Relaxed point defects in Ba4GeP4 (P-43n)

Each is one defect in a periodic cell, named by the atoms that it adds and removes. Nearby atoms may have rearranged, and its site needn't be the most stable one. Unless it was free, the lattice is the bulk crystal's, which may come from another functional.

Ba in place of one P atom (Ba33Ge8P31, charge -1, atomic moments summing to 0.6 μB), relaxed in r2SCAN:
72
Lattice="13.1623 0 0 0 13.1623 0 0 0 13.1623" pbc="T T T"
Ge 13.145 0.006 0.03
P 4.69 5.128 1.142
Ba 8.601 11.354 1.127
P 8.588 8.041 1.333
P 1.345 1.391 1.4
P 11.843 11.77 1.414
Ba 4.685 1.681 1.474
P 11.208 5.252 1.492
P 2.048 7.976 1.459
Ba 1.343 4.684 1.688
Ba 7.983 4.76 1.748
Ba 5.38 8.386 1.84
Ba 11.963 8.488 1.791
P 7.992 1.468 1.904
Ba 1.986 11.27 1.887
P 5.301 11.613 1.86
Ba 11.212 1.892 1.969
Ge 6.738 13.02 3.179
Ba 5.286 4.909 4.181
P 8.217 11.658 4.483
Ba 8.522 8.47 4.619
Ba 1.414 1.041 4.707
Ba 11.374 11.889 4.692
P 4.501 1.85 4.755
Ba 2.007 7.992 4.808
Ba 11.243 5.279 4.864
P 5.248 8.033 5.138
P 11.832 8.488 5.135
Ba 8.023 1.828 5.238
P 1.495 11.125 5.24
Ba 4.885 11.559 5.206
P 11.47 1.995 5.317
P 8.108 5.256 5.257
Ba 2.741 4.041 5.936
Ge 6.554 6.63 6.576
Ge 13.124 9.828 6.598
Ge 12.947 3.347 6.707
Ba 8.28 11.235 7.747
P 5.04 5.238 7.831
Ba 4.762 1.887 7.931
P 11.666 11.142 7.934
P 1.363 2.039 8.015
P 7.878 7.961 7.983
P 1.289 8.544 8.086
P 11.593 4.543 8.256
Ba 11.134 7.796 8.344
Ba 4.587 8.541 8.397
Ba 11.292 1.219 8.52
P 7.97 1.349 8.525
Ba 8.404 4.629 8.46
P 5.077 11.808 8.528
Ba 1.717 11.919 8.483
Ba 1.548 5.463 8.75
Ge 6.551 13.146 9.848
P 7.954 11.677 11.094
P 5.214 1.442 11.219
Ba 5.305 4.812 11.164
Ba 7.787 8.33 11.219
Ba 11.258 11.253 11.225
Ba 1.921 1.904 11.316
Ba 11.84 4.588 11.506
Ba 1.223 8.567 11.462
P 11.181 7.978 11.694
P 4.552 8.062 11.678
P 11.75 1.333 11.825
P 8.591 5.135 11.765
P 1.926 5.234 11.771
P 1.364 11.816 11.786
Ba 8.449 1.722 11.877
Ba 4.661 11.426 11.875
Ge 3.322 6.635 13.103
Ge 9.904 6.635 13.139

Ba in place of one P atom (Ba33Ge8P31, charge +2, atomic moments summing to 0.3 μB), relaxed in r2SCAN:
72
Lattice="13.1623 0 0 0 13.1623 0 0 0 13.1623" pbc="T T T"
Ge 13.091 0.026 0.011
Ba 4.601 1.672 1.168
P 4.665 5.115 1.204
P 8.571 8.118 1.29
Ba 8.454 11.448 1.26
P 1.3 1.412 1.387
P 2.015 8.008 1.376
P 11.743 11.829 1.393
P 11.174 5.291 1.496
Ba 7.97 4.876 1.742
Ba 11.903 8.537 1.696
Ba 1.297 4.7 1.781
Ba 5.346 8.303 1.83
Ba 1.912 11.379 1.868
Ba 11.208 1.935 1.954
P 5.214 11.655 1.989
P 7.767 1.621 2.115
Ge 6.517 13.145 3.323
Ba 5.385 4.249 4.112
Ba 1.881 8.358 4.512
Ba 8.484 8.465 4.623
P 8.041 11.775 4.583
P 5.003 1.16 4.673
Ba 1.695 1.281 4.701
Ba 11.411 11.912 4.677
Ba 11.198 5.314 4.857
P 5.022 7.643 5.082
P 11.83 8.546 5.061
P 11.72 2.044 5.223
P 8.087 5.221 5.227
P 1.438 11.278 5.293
Ba 8.398 1.818 5.408
Ba 4.874 11.167 5.365
Ba 2.772 5.439 6.075
Ge 6.51 6.476 6.496
Ge 13.137 3.49 6.598
Ge 13.128 9.816 6.602
Ba 4.825 1.814 7.842
P 5.197 5.044 7.846
Ba 8.331 11.225 7.844
P 1.55 2.202 7.903
P 7.806 7.95 7.851
P 1.356 8.339 7.865
P 11.73 11.08 7.989
P 11.598 4.512 8.188
Ba 11.107 7.777 8.312
Ba 11.466 1.279 8.464
Ba 8.432 4.622 8.51
Ba 4.623 8.442 8.457
Ba 1.748 11.949 8.486
P 8.047 1.3 8.604
P 5.101 11.711 8.592
Ba 1.387 5.31 8.993
Ge 6.561 13.1 9.882
P 5.189 1.409 11.156
Ba 5.304 4.78 11.19
Ba 7.768 8.343 11.198
P 7.907 11.669 11.202
Ba 1.897 1.866 11.29
Ba 11.195 11.262 11.255
Ba 1.216 8.566 11.389
Ba 11.777 4.583 11.556
P 11.183 7.956 11.637
P 4.523 7.992 11.673
P 11.745 1.356 11.785
P 8.56 5.158 11.771
P 1.331 11.816 11.806
Ba 8.444 1.714 11.912
P 1.906 5.142 11.909
Ba 4.642 11.357 11.911
Ge 3.294 6.588 13.12
Ge 9.884 6.672 13.111

Ba in place of one P atom (Ba33Ge8P31, charge +4, atomic moments summing to 0.4 μB), relaxed in r2SCAN:
72
Lattice="13.1623 0 0 0 13.1623 0 0 0 13.1623" pbc="T T T"
Ge 13.081 0.032 0.004
Ba 4.577 1.667 1.172
P 4.541 5.091 1.329
P 8.567 8.124 1.288
Ba 8.423 11.45 1.28
P 1.287 1.418 1.383
P 1.974 7.977 1.397
P 11.72 11.85 1.384
P 11.17 5.287 1.457
Ba 1.215 4.687 1.706
Ba 7.975 4.917 1.703
Ba 11.884 8.542 1.694
Ba 5.341 8.306 1.826
Ba 1.895 11.356 1.84
Ba 11.184 1.934 1.922
P 5.192 11.68 2.015
P 7.716 1.698 2.174
Ge 6.494 0.018 3.344
Ba 5.621 4.146 4.103
Ba 1.905 8.429 4.518
Ba 8.471 8.485 4.618
P 8.031 11.817 4.602
Ba 1.704 1.142 4.67
P 4.976 1.168 4.734
Ba 11.397 11.87 4.656
Ba 11.193 5.345 4.799
P 5.047 7.621 5.056
P 11.836 8.547 5.057
P 11.772 2.062 5.187
P 8.153 5.241 5.294
P 1.419 11.288 5.311
Ba 8.44 1.791 5.433
Ba 4.884 11.164 5.374
Ba 2.886 5.407 5.837
Ge 6.507 6.488 6.503
Ge 13.119 9.819 6.602
Ge 13.069 3.333 6.67
P 1.603 2.227 7.817
P 5.116 5.055 7.81
Ba 4.849 1.807 7.875
P 7.783 7.948 7.867
P 1.372 8.352 7.851
Ba 8.32 11.218 7.87
P 11.724 11.083 7.987
P 11.712 4.555 8.12
Ba 11.108 7.798 8.305
Ba 11.404 1.188 8.545
Ba 8.416 4.637 8.523
Ba 4.625 8.458 8.485
Ba 1.753 11.918 8.508
P 8.054 1.321 8.617
P 5.112 11.721 8.607
Ba 1.592 5.347 8.947
Ge 6.567 13.11 9.905
P 5.188 1.418 11.171
Ba 7.752 8.353 11.204
P 7.911 11.689 11.222
Ba 1.887 1.862 11.282
Ba 5.312 4.784 11.253
Ba 11.184 11.246 11.274
Ba 1.2 8.566 11.387
Ba 11.781 4.612 11.51
P 11.173 7.96 11.622
P 4.506 7.962 11.701
P 11.744 1.377 11.778
P 8.56 5.163 11.757
P 1.329 11.827 11.81
Ba 8.429 1.72 11.939
P 1.883 5.14 11.9
Ba 4.647 11.352 11.917
Ge 9.879 6.686 13.089
Ge 3.257 6.586 13.15

Ge in place of one Ba atom (Ba31Ge9P32, charge +2), relaxed in r2SCAN:
72
Lattice="13.1623 0 0 0 13.1623 0 0 0 13.1623" pbc="T T T"
Ge 9.879 6.548 0.008
P 1.394 1.407 1.193
Ba 8.504 11.383 1.194
Ba 4.654 1.746 1.326
P 4.583 5.099 1.344
P 11.825 11.811 1.32
P 8.61 8.024 1.369
P 11.205 5.199 1.472
P 2.005 7.953 1.481
Ba 11.944 8.5 1.68
Ba 11.345 1.905 1.791
Ba 1.289 4.612 1.793
Ba 7.812 4.803 1.9
Ba 5.329 8.328 1.891
P 8.071 1.43 1.965
Ba 1.939 11.488 1.981
P 5.275 11.697 1.988
Ge 6.674 0.002 3.25
Ba 11.263 11.826 4.515
P 5.283 1.392 4.553
Ba 8.403 8.506 4.633
P 8.06 11.782 4.589
Ba 4.607 4.604 4.652
Ba 11.229 5.527 4.785
Ba 1.923 7.911 4.794
P 1.296 4.843 5.144
P 11.844 8.692 5.084
P 12.145 1.734 5.162
P 7.949 5.201 5.203
P 5.181 7.956 5.211
Ba 8.352 1.916 5.286
Ba 4.834 11.392 5.304
P 1.382 11.534 5.37
Ge 0.871 0.555 5.757
Ge 0.097 3.415 6.475
Ge 6.554 6.553 6.558
Ge 13.035 9.939 6.675
P 1.498 1.782 7.582
Ba 4.9 1.887 7.737
Ba 8.3 11.232 7.812
P 5.185 5.188 7.937
P 7.956 7.915 7.929
P 11.837 4.488 7.984
P 1.371 8.687 7.983
P 11.632 11.209 7.97
Ba 1.942 5.511 8.336
Ba 11.185 7.797 8.394
Ba 11.332 1.248 8.49
P 8.051 1.345 8.519
Ba 8.451 4.653 8.502
Ba 4.739 8.524 8.496
P 5.103 11.81 8.552
Ba 1.794 11.823 8.703
Ge 6.576 13.156 9.85
P 5.233 1.473 11.132
P 7.931 11.682 11.139
Ba 11.221 11.223 11.248
Ba 1.973 1.938 11.254
Ba 5.342 4.826 11.253
Ba 7.814 8.3 11.275
Ba 11.928 4.646 11.437
Ba 1.259 8.502 11.481
P 11.821 1.321 11.65
P 1.972 5.231 11.679
P 11.181 7.907 11.686
P 8.591 5.093 11.799
P 4.578 8.038 11.782
P 1.405 11.748 11.814
Ba 8.48 1.742 11.894
Ba 4.696 11.412 11.947
Ge 0.033 13.16 13.063
Ge 3.291 6.571 13.159

Ge in place of one Ba atom (Ba31Ge9P32, charge +1, atomic moments summing to 0.5 μB), relaxed in r2SCAN:
72
Lattice="13.1623 0 0 0 13.1623 0 0 0 13.1623" pbc="T T T"
Ge 3.287 6.575 0.004
Ge 9.876 6.552 0.008
P 1.393 1.408 1.186
Ba 8.512 11.387 1.205
Ba 4.653 1.752 1.325
P 4.585 5.103 1.349
P 11.825 11.807 1.329
P 8.6 8.027 1.366
P 11.194 5.198 1.471
P 2.006 7.957 1.484
Ba 11.943 8.495 1.703
Ba 11.348 1.902 1.829
Ba 1.282 4.616 1.804
Ba 7.81 4.806 1.91
Ba 5.329 8.332 1.903
P 8.06 1.438 1.958
Ba 1.924 11.496 2.004
P 5.273 11.703 1.99
Ge 6.678 0.006 3.257
P 5.288 1.395 4.557
Ba 8.432 8.503 4.641
P 8.072 11.785 4.586
Ba 11.328 11.854 4.568
Ba 4.603 4.612 4.659
Ba 11.244 5.463 4.801
Ba 1.911 7.931 4.809
P 1.307 4.842 5.15
P 11.821 8.653 5.097
P 12.092 1.762 5.179
P 7.947 5.203 5.209
P 5.186 7.965 5.215
Ba 8.38 1.916 5.296
Ba 4.813 11.394 5.302
P 1.365 11.474 5.368
Ge 1.143 0.689 5.473
Ge 0.097 3.378 6.475
Ge 6.554 6.56 6.563
Ge 13.049 9.923 6.668
P 1.48 1.801 7.63
Ba 4.869 1.889 7.734
Ba 8.291 11.233 7.817
P 5.189 5.19 7.942
P 7.944 7.92 7.941
P 11.826 4.49 7.997
P 1.36 8.648 8.014
P 11.609 11.157 7.988
Ba 1.919 5.454 8.335
Ba 11.196 7.79 8.383
Ba 11.384 1.228 8.453
P 8.049 1.344 8.525
Ba 8.461 4.648 8.499
Ba 4.707 8.516 8.497
P 5.093 11.811 8.555
Ba 1.764 11.852 8.627
Ge 6.567 0.003 9.85
P 5.227 1.477 11.141
P 7.917 11.683 11.146
Ba 1.956 1.933 11.217
Ba 11.212 11.226 11.249
Ba 5.335 4.825 11.254
Ba 7.813 8.309 11.275
Ba 11.926 4.643 11.437
Ba 1.254 8.503 11.468
P 11.8 1.328 11.666
P 1.975 5.228 11.69
P 11.176 7.912 11.694
P 8.583 5.096 11.801
P 4.582 8.041 11.792
P 1.389 11.758 11.789
Ba 8.49 1.74 11.889
Ba 4.679 11.416 11.941
Ge 0.022 0.002 13.061

P in place of one Ge atom (Ba64Ge15P65, charge +1), relaxed in r2SCAN:
144
Lattice="13.1623 13.1623 0 13.1623 0 -13.1623 0 13.1623 -13.1623" pbc="T T T"
P 14.443 14.444 -25.047
P 17.736 18.255 -24.969
P 21.75 21.231 -24.968
P 25.043 25.044 -25.047
Ba 11.42 11.925 -21.654
Ba 14.904 14.401 -21.654
P 18.257 14.517 -21.747
Ba 17.829 17.829 -21.657
Ba 21.657 21.659 -21.657
P 21.23 24.97 -21.748
P 14.516 17.743 -21.23
P 24.971 21.745 -21.231
P 14.626 11.177 -21.11
P 11.698 15.149 -21.109
P 21.113 18.376 -21.116
P 18.375 21.111 -21.116
Ge 13.16 9.875 -19.75
Ge 13.164 16.451 -19.75
Ge 19.744 19.743 -19.746
Ba 8.321 11.25 -18.498
Ba 18.003 15.076 -18.498
P 11.687 11.173 -18.402
P 14.639 15.153 -18.403
P 18.373 18.373 -18.377
P 21.114 21.114 -18.376
P 14.519 8.583 -18.28
P 11.804 17.742 -18.281
P 24.966 17.736 -18.256
P 14.52 21.752 -18.255
Ba 11.25 7.827 -18.003
Ba 15.074 18.498 -18.003
Ba 14.906 11.92 -17.832
Ba 11.419 14.405 -17.831
Ba 21.655 17.831 -17.831
Ba 17.831 21.656 -17.832
P 18.281 11.805 -17.745
P 8.044 14.519 -17.745
P 21.231 14.52 -17.738
P 18.256 24.967 -17.739
Ge 6.575 13.161 -16.451
Ge 19.749 13.164 -16.451
P 7.922 11.689 -15.15
P 21.107 11.697 -15.151
P 5.217 14.628 -15.151
Ba 7.83 8.323 -15.078
Ba 11.246 11.246 -15.078
P 18.402 14.636 -15.15
Ba 15.078 15.079 -15.078
Ba 18.494 18.001 -15.077
Ba 11.924 4.671 -14.902
Ba 14.407 8.496 -14.906
Ba 11.916 17.829 -14.906
Ba 14.4 21.654 -14.902
P 15.148 5.217 -14.628
P 11.177 7.921 -14.637
P 15.147 18.403 -14.636
P 11.175 21.106 -14.629
P 17.748 8.042 -14.519
P 14.53 11.793 -14.535
P 11.794 14.531 -14.535
P 8.577 18.283 -14.519
P 21.745 18.259 -14.52
P 17.742 21.229 -14.519
Ba 4.672 11.422 -14.398
Ba 17.829 11.419 -14.406
P 25.046 14.442 -14.445
Ba 8.496 14.905 -14.405
Ba 21.652 14.903 -14.398
P 14.44 25.046 -14.444
Ge 9.872 6.575 -13.164
Ge 16.451 6.575 -13.161
Ge 13.163 13.161 -13.166
Ge 9.873 19.75 -13.161
Ge 16.451 19.75 -13.164
Ba 8.493 11.419 -11.92
Ba 21.651 11.423 -11.927
Ba 4.673 14.903 -11.927
Ba 17.831 14.906 -11.92
P 8.581 8.045 -11.806
P 11.792 11.792 -11.796
P 14.533 14.533 -11.796
P 17.742 18.279 -11.808
P 11.169 5.214 -11.696
P 15.153 7.926 -11.688
P 11.171 18.399 -11.688
P 15.155 21.111 -11.696
Ba 14.397 4.675 -11.422
Ba 11.919 8.492 -11.419
Ba 14.405 17.833 -11.419
Ba 11.927 21.65 -11.422
Ba 7.818 4.837 -11.25
Ba 7.827 18.002 -11.25
Ba 11.216 1.946 -11.218
Ba 5.343 8.325 -11.249
Ba 18.497 8.322 -11.249
Ba 1.945 11.217 -11.217
Ba 15.077 11.248 -11.248
P 5.214 11.697 -11.172
P 18.399 11.688 -11.174
P 7.926 14.637 -11.174
P 21.111 14.627 -11.173
Ba 11.248 15.076 -11.249
Ge 6.575 13.164 -9.873
Ge 19.75 13.161 -9.873
P 8.044 11.808 -8.579
P 18.281 14.517 -8.579
Ba 4.668 4.668 -8.494
Ba 8.494 8.495 -8.494
Ba 11.417 11.917 -8.497
Ba 14.907 14.408 -8.496
Ba 11.247 5.341 -8.326
Ba 1.915 7.822 -8.325
Ba 15.078 7.83 -8.321
Ba 11.246 18.495 -8.322
P 7.951 5.213 -7.954
P 5.212 7.95 -7.953
P 11.809 8.577 -8.045
P 14.516 17.749 -8.044
P 14.634 11.177 -7.924
P 11.69 15.147 -7.924
Ba 8.326 1.914 -7.82
Ba 4.837 11.248 -7.819
Ba 18.003 11.247 -7.828
Ba 8.323 15.077 -7.828
Ge 6.582 6.58 -6.584
Ge 13.164 9.874 -6.575
Ge 13.16 16.452 -6.575
Ba 4.838 1.914 -5.344
Ba 8.324 11.25 -5.344
P 5.21 5.211 -5.214
P 7.951 7.951 -5.213
P 11.695 11.171 -5.216
P 14.63 15.155 -5.217
Ba 1.911 5.344 -4.838
Ba 11.25 7.819 -4.838
Ba 8.492 4.669 -4.67
Ba 4.67 8.493 -4.67
Ba 14.903 11.928 -4.675
Ba 11.422 14.398 -4.674
Ba 1.947 1.948 -1.947
Ba 5.34 4.836 -1.915
Ba 7.821 8.327 -1.916
Ba 11.213 11.216 -1.947
P 0 0 -0.002

One interstitial Ge atom (Ba64Ge17P64, charge +3, atomic moments summing to 0.4 μB), relaxed in r2SCAN:
145
Lattice="13.1623 13.1623 0 13.1623 0 -13.1623 0 13.1623 -13.1623" pbc="T T T"
P 14.548 14.481 -24.967
P 17.683 18.29 -24.991
P 21.719 21.213 -24.967
P 24.961 24.944 -24.939
P 18.27 14.521 -21.734
P 21.216 24.969 -21.749
Ba 11.412 11.914 -21.646
Ba 14.918 14.357 -21.618
Ba 17.865 17.818 -21.608
Ba 21.672 21.667 -21.647
P 14.552 17.764 -21.155
P 24.972 21.735 -21.206
P 14.633 11.169 -21.107
P 11.721 15.175 -21.134
P 21.112 18.389 -21.117
P 18.373 21.116 -21.132
Ge 13.175 9.874 -19.756
Ge 13.175 16.452 -19.731
Ge 19.744 19.76 -19.745
Ba 8.328 11.257 -18.504
Ba 17.999 15.08 -18.5
P 11.717 11.145 -18.354
P 14.636 15.162 -18.381
P 18.375 18.386 -18.373
P 21.117 21.119 -18.359
P 14.555 8.569 -18.331
P 11.805 17.747 -18.281
P 24.932 17.758 -18.332
P 14.52 21.742 -18.281
Ba 11.269 7.821 -18.031
Ba 15.077 18.508 -17.975
Ba 14.918 11.971 -17.872
Ba 21.621 17.819 -17.88
P 18.27 11.801 -17.753
Ba 11.413 14.408 -17.845
P 21.217 14.524 -17.752
Ba 17.817 21.665 -17.842
P 8.052 14.523 -17.737
P 18.273 24.964 -17.737
Ge 6.581 13.162 -16.452
Ge 19.743 13.162 -16.476
P 21.096 11.688 -15.166
P 18.391 14.635 -15.164
Ba 11.752 4.397 -15.142
Ba 7.752 8.336 -15.076
Ba 14.568 8.764 -15.141
Ba 11.258 11.292 -15.064
P 7.944 11.685 -15.15
P 5.217 14.639 -15.149
Ba 15.085 15.099 -15.084
Ba 18.489 17.989 -15.09
Ba 11.916 17.831 -14.909
Ba 14.409 21.656 -14.908
P 11.8 14.538 -14.553
P 15.173 18.387 -14.622
P 11.151 21.099 -14.623
P 14.524 24.948 -14.553
P 14.848 5.357 -14.508
P 11.467 7.806 -14.514
P 17.688 8.032 -14.5
P 14.546 11.846 -14.525
P 24.941 14.478 -14.525
P 8.551 18.276 -14.523
P 21.796 18.289 -14.497
P 17.773 21.209 -14.522
Ba 4.653 11.416 -14.409
Ba 17.872 11.465 -14.402
Ba 8.509 14.907 -14.409
Ba 21.614 14.858 -14.401
Ge 9.917 6.579 -13.163
Ge 13.16 6.583 -13.16
Ge 16.405 6.584 -13.163
Ge 13.162 13.21 -13.164
Ge 9.853 19.742 -13.164
Ge 16.47 19.744 -13.163
Ge 13.162 26.276 -13.164
Ba 21.669 11.417 -11.916
Ba 8.451 11.465 -11.922
Ba 4.71 14.859 -11.922
Ba 17.816 14.906 -11.915
P 11.466 5.343 -11.818
P 14.862 7.821 -11.814
P 8.64 8.033 -11.826
P 11.776 11.844 -11.804
P 14.524 14.543 -11.777
P 17.766 18.273 -11.804
P 11.145 18.383 -11.703
P 15.178 21.104 -11.703
Ba 14.405 17.837 -11.415
Ba 11.917 21.65 -11.416
Ba 11.259 1.867 -11.262
Ba 7.746 4.829 -11.251
Ba 18.576 8.332 -11.251
Ba 15.065 11.295 -11.261
Ba 14.566 4.403 -11.182
Ba 5.33 8.334 -11.237
Ba 11.758 8.758 -11.184
Ba 1.922 11.228 -11.241
P 5.225 11.689 -11.159
P 18.38 11.682 -11.174
P 7.937 14.635 -11.16
P 21.107 14.642 -11.174
Ba 11.24 15.096 -11.242
Ba 7.831 17.99 -11.237
Ge 19.744 13.162 -9.873
Ge 6.581 13.162 -9.849
P 8.055 11.804 -8.573
P 18.272 14.518 -8.586
Ba 4.653 4.658 -8.484
Ba 11.407 11.968 -8.456
Ba 14.914 14.412 -8.483
Ba 8.46 8.507 -8.446
Ba 11.245 18.504 -8.35
Ba 11.265 5.338 -8.297
Ba 1.917 7.821 -8.35
Ba 15.061 7.825 -8.297
P 7.953 5.209 -7.969
P 5.214 7.936 -7.955
P 11.775 8.562 -7.994
P 14.606 11.151 -7.971
P 14.516 17.754 -8.043
P 11.693 15.156 -7.944
Ba 8.328 1.908 -7.822
Ba 4.836 11.243 -7.824
Ba 17.998 11.254 -7.822
Ba 8.327 15.081 -7.824
Ge 6.582 6.564 -6.583
Ge 13.151 9.875 -6.569
Ge 13.151 16.453 -6.594
Ba 4.835 1.906 -5.341
Ba 8.326 11.245 -5.339
P 5.209 5.206 -5.196
P 7.95 7.938 -5.211
P 11.69 11.164 -5.219
P 14.609 15.183 -5.191
Ba 1.894 5.344 -4.867
Ba 11.249 7.818 -4.814
Ba 8.509 4.659 -4.68
Ba 4.703 8.505 -4.718
Ba 14.913 11.918 -4.682
Ba 11.408 14.354 -4.71
Ba 1.903 1.87 -1.901
Ba 5.411 4.826 -1.913
Ba 7.835 8.335 -1.929
Ba 11.239 11.225 -1.922

One Ge vacancy (Ba64Ge15P64, charge -3, atomic moments summing to 0.5 μB), relaxed in r2SCAN:
143
Lattice="13.1623 13.1623 0 13.1623 0 -13.1623 0 13.1623 -13.1623" pbc="T T T"
P 14.547 14.526 -24.974
P 21.72 21.204 -24.972
P 24.946 24.953 -24.95
P 17.893 18.006 -24.778
Ba 11.406 11.92 -21.671
P 18.288 14.447 -21.703
Ba 14.912 14.452 -21.692
Ba 17.836 17.778 -21.651
Ba 21.565 21.651 -21.716
P 21.221 24.982 -21.721
P 14.498 17.738 -21.214
P 24.943 21.744 -21.22
P 14.624 11.185 -21.108
P 11.684 15.136 -21.084
P 21.116 18.358 -21.077
P 18.358 21.09 -21.109
Ge 13.15 9.881 -19.75
Ge 13.152 16.444 -19.738
Ge 19.731 19.741 -19.735
Ba 8.333 11.235 -18.504
Ba 17.991 15.086 -18.508
P 11.681 11.182 -18.402
P 14.628 15.146 -18.38
P 21.117 21.118 -18.374
P 14.501 8.594 -18.274
P 11.779 17.736 -18.266
P 24.928 17.735 -18.324
P 18.376 18.385 -18.331
P 14.493 21.756 -18.221
Ba 11.29 7.826 -17.967
Ba 15.06 18.503 -18.014
Ba 14.909 11.876 -17.795
P 18.288 11.866 -17.777
Ba 11.409 14.401 -17.817
P 8.06 14.504 -17.764
P 21.227 14.554 -17.759
Ba 21.652 17.844 -17.825
Ba 17.827 21.661 -17.832
P 18.278 24.957 -17.762
Ge 6.591 13.155 -16.461
Ge 19.761 13.198 -16.462
P 7.96 11.683 -15.166
P 21.138 11.744 -15.169
P 5.245 14.631 -15.169
P 18.411 14.676 -15.168
Ba 7.844 8.324 -15.076
Ba 11.332 11.194 -15.071
Ba 15.077 15.076 -15.082
Ba 18.5 18.002 -15.07
Ba 11.912 4.642 -14.947
P 15.019 5.036 -14.877
Ba 11.898 17.83 -14.905
Ba 14.404 21.651 -14.9
P 17.89 8.283 -14.73
P 11.185 7.934 -14.621
Ba 14.674 8.269 -14.632
P 15.155 18.39 -14.642
P 11.186 21.093 -14.62
P 14.543 11.799 -14.517
P 11.787 14.533 -14.538
P 24.953 14.498 -14.546
P 8.558 18.281 -14.518
P 21.724 18.285 -14.516
P 17.749 21.22 -14.517
P 14.529 24.913 -14.517
Ba 4.681 11.427 -14.404
Ba 17.855 11.435 -14.414
Ba 8.456 14.934 -14.403
Ba 21.678 14.915 -14.387
Ge 9.896 6.584 -13.157
Ge 0.01 13.153 -13.161
Ge 13.172 13.172 -13.163
Ge 9.844 19.742 -13.16
Ge 16.452 19.742 -13.163
Ba 8.515 11.405 -11.934
Ba 21.612 11.384 -11.918
Ba 4.696 14.877 -11.908
Ba 17.841 14.891 -11.919
P 8.552 8.038 -11.811
P 11.784 11.833 -11.778
P 14.528 14.58 -11.811
P 17.745 18.262 -11.809
Ba 14.685 4.925 -11.664
P 11.18 5.225 -11.698
P 11.182 18.389 -11.703
P 15.159 21.099 -11.684
Ba 18.204 8.047 -11.497
P 15.004 8.147 -11.438
Ba 11.914 8.526 -11.364
Ba 14.402 17.838 -11.423
Ba 11.898 21.653 -11.417
Ba 11.337 1.971 -11.251
Ba 7.842 4.835 -11.251
Ba 5.338 8.318 -11.256
Ba 11.252 15.08 -11.262
Ba 1.913 11.249 -11.241
Ba 15.064 11.26 -11.194
P 5.248 11.639 -11.152
P 18.401 11.69 -11.153
P 7.982 14.573 -11.151
P 21.126 14.637 -11.156
Ba 7.824 17.948 -11.22
Ge 6.599 13.121 -9.858
Ge 19.752 13.165 -9.863
P 8.065 11.77 -8.56
P 18.278 14.522 -8.56
Ba 4.666 4.658 -8.496
Ba 8.489 8.479 -8.501
Ba 11.407 11.916 -8.483
Ba 14.913 14.399 -8.507
Ba 11.287 5.337 -8.354
Ba 1.9 7.827 -8.316
Ba 15.044 7.84 -8.306
Ba 11.223 18.514 -8.334
P 14.492 17.74 -8.098
P 7.957 5.205 -7.955
P 5.213 7.929 -7.998
P 11.76 8.588 -7.99
P 11.679 15.142 -7.969
P 14.611 11.206 -7.867
Ba 17.992 11.209 -7.871
Ba 8.334 1.925 -7.821
Ba 4.829 11.233 -7.815
Ba 8.331 15.063 -7.825
Ge 6.57 6.577 -6.593
Ge 13.144 16.443 -6.617
Ge 13.141 9.884 -6.54
Ba 4.833 1.945 -5.294
P 7.954 7.964 -5.25
Ba 8.332 11.259 -5.336
P 14.619 15.132 -5.286
P 5.197 5.222 -5.222
P 11.674 11.18 -5.186
Ba 1.888 5.336 -4.865
Ba 11.227 7.807 -4.824
Ba 4.671 8.541 -4.689
Ba 14.913 11.929 -4.655
Ba 11.411 14.406 -4.678
Ba 8.41 4.67 -4.615
Ba 1.91 1.898 -1.957
Ba 7.83 8.37 -1.945
Ba 11.252 11.243 -1.898
Ba 5.081 5.081 -1.674
